Relaxed structures: Fm-3m Pt(100) on Fm-3m YP(100)

2 cells of Pt(100) on 1 of YP(100), with [010] along [011]; the film is strained by +1.9% and +1.9% in the plane and −3.1% along its normal. The learned potential PET-MAD placed the film on the substrate, for up to three pairs of terminations. DFT then relaxed up to 6 Å on each side of the interface, with the rest of the substrate held and the rest of the film rigid, and the same atoms of each slab alone.

The strained slab of Fm-3m Pt(100) alone (Pt12), relaxed in r2SCAN+rVV10:
12
Lattice="4.009 0 0 0 4.009 0 0 0 23.04" pbc="T T F"
Pt 2.002 0.004 6.878
Pt 4.006 2.009 6.878
Pt 4.006 0.004 8.708
Pt 2.002 2.009 8.708
Pt 2.001 0.004 10.58
Pt 4.006 2.009 10.58
Pt 4.006 0.004 12.469
Pt 2.001 2.009 12.469
Pt 2.003 0.004 14.369
Pt 4.007 2.009 14.369
Pt 4.008 0.005 16.221
Pt 2.003 2.01 16.221
